Relaxed structures: I-42m Cu2CdGeSe4(001) on P63/mmc WSe2(0001)

3 cells of Cu2CdGeSe4(001) on 10 of WSe2(0001), with [010] along [1-100]; the film is strained by −0.7% and −4.4% in the plane and +3.6% along its normal. The learned potential PET-MAD placed the film on the substrate, for up to three pairs of terminations. DFT then relaxed up to 6 Å on each side of the interface, with the rest of the substrate held and the rest of the film rigid, and the same atoms of each slab alone.

The strained slab of I-42m Cu2CdGeSe4(001) alone (12 Cd, 24 Cu, 12 Ge and 48 Se atoms), relaxed in r2SCAN+rVV10:
96
Lattice="0 5.7146 0 -16.4966 0 0 0 0 33.6" pbc="T T F"
Cu -14.298 4.814 6.608
Cu -8.799 4.814 6.608
Cu -3.3 4.815 6.608
Se -15.697 0.833 6.671
Se -10.199 0.833 6.672
Se -4.7 0.833 6.672
Se -12.894 3.085 6.671
Se -7.394 3.084 6.671
Se -1.896 3.085 6.671
Cd -11.543 4.814 8.175
Cd -6.044 4.814 8.176
Cd -0.545 4.814 8.175
Ge -14.294 1.957 8.256
Ge -8.795 1.957 8.257
Ge -3.296 1.957 8.257
Se -13.013 0.62 9.773
Se -7.514 0.62 9.773
Se -2.015 0.62 9.773
Se -15.575 3.293 9.774
Se -10.076 3.293 9.774
Se -4.577 3.293 9.774
Cu -11.544 1.956 11.098
Cu -6.045 1.956 11.098
Cu -0.546 1.956 11.098
Cu -14.293 4.813 11.073
Cu -8.794 4.813 11.073
Cu -3.295 4.813 11.073
Se -15.769 0.413 12.402
Se -10.27 0.413 12.402
Se -4.771 0.413 12.402
Se -12.821 3.495 12.402
Se -7.322 3.495 12.402
Se -1.823 3.495 12.402
Cd -14.297 1.956 13.934
Cd -8.798 1.956 13.934
Cd -3.299 1.956 13.934
Ge -11.546 4.812 13.945
Ge -6.047 4.812 13.945
Ge -0.548 4.812 13.945
Se -12.829 0.42 15.477
Se -7.331 0.42 15.477
Se -1.832 0.42 15.477
Se -15.764 3.489 15.48
Se -10.265 3.489 15.48
Se -4.766 3.489 15.48
Cu -11.545 1.953 16.784
Cu -6.046 1.953 16.784
Cu -0.548 1.953 16.784
Cu -14.296 4.811 16.816
Cu -8.797 4.811 16.816
Cu -3.298 4.811 16.816
Se -15.57 0.638 18.121
Se -10.071 0.638 18.121
Se -4.572 0.638 18.121
Se -13.02 3.271 18.12
Se -7.521 3.271 18.12
Se -2.022 3.271 18.12
Ge -14.295 1.955 19.664
Ge -8.796 1.955 19.664
Ge -3.297 1.955 19.664
Cd -11.547 4.814 19.653
Cd -6.048 4.814 19.653
Cd -0.549 4.814 19.653
Se -13.014 0.632 21.199
Se -7.516 0.632 21.199
Se -2.017 0.632 21.199
Se -15.579 3.277 21.196
Se -10.08 3.277 21.196
Se -4.581 3.277 21.196
Cu -11.546 1.954 22.535
Cu -6.047 1.954 22.535
Cu -0.548 1.954 22.535
Cu -14.295 4.81 22.503
Cu -8.796 4.81 22.503
Cu -3.297 4.81 22.503
Se -15.762 0.433 23.827
Se -10.263 0.433 23.827
Se -4.764 0.433 23.827
Se -12.831 3.474 23.828
Se -7.332 3.474 23.828
Se -1.833 3.474 23.828
Ge -11.545 4.81 25.346
Ge -6.046 4.81 25.346
Ge -0.547 4.81 25.346
Cd -14.299 1.953 25.44
Cd -8.8 1.953 25.44
Cd -3.302 1.953 25.44
Se -12.937 0.225 26.92
Se -7.438 0.225 26.92
Se -1.94 0.225 26.92
Se -15.642 3.692 26.921
Se -10.143 3.692 26.921
Se -4.644 3.692 26.921
Cu -11.541 1.959 26.967
Cu -6.043 1.959 26.967
Cu -0.544 1.959 26.967
